Relaxed surfaces of ZrTa2C3 (P-3m1)

Miller indices refer to the conventional cell with roughly a = 3.2 Å, c = 7.8 Å. A slab's termination, or an adsorbate's site, needn't be the most stable one. Unless it was free, the lattice is the bulk crystal's, which may come from another functional.

A (01-12) slab (15 C, 10 Ta and 5 Zr atoms), relaxed in r2SCAN:
30
Lattice="3.2059 0 0 0 9.6349 0 0 0 24.1876" pbc="T T F"
C 1.603 1.691 7.501
C 1.603 4.806 7.542
C 1.603 7.92 7.552
Zr 0 9.601 7.569
Ta 0 3.238 7.693
Ta 0 6.371 7.748
C 0 3.258 9.753
C 0 6.407 9.822
C 0 9.534 9.828
Zr 1.603 1.546 9.868
Ta 1.603 4.851 9.856
Ta 1.603 7.985 9.852
Ta 0 6.446 12.025
C 1.603 1.516 12.131
Zr 0 3.2 12.094
C 1.603 4.884 12.057
C 1.603 8.018 12.094
Ta 0 9.59 12.162
Ta 1.603 1.55 14.332
Zr 1.603 4.855 14.319
Ta 1.603 8.05 14.335
C 0 3.142 14.434
C 0 6.502 14.36
C 0 9.628 14.366
Ta 0 0.029 16.439
Ta 0 3.162 16.495
C 1.603 1.594 16.645
Zr 0 6.435 16.618
C 1.603 8.115 16.636
C 1.603 4.71 16.687
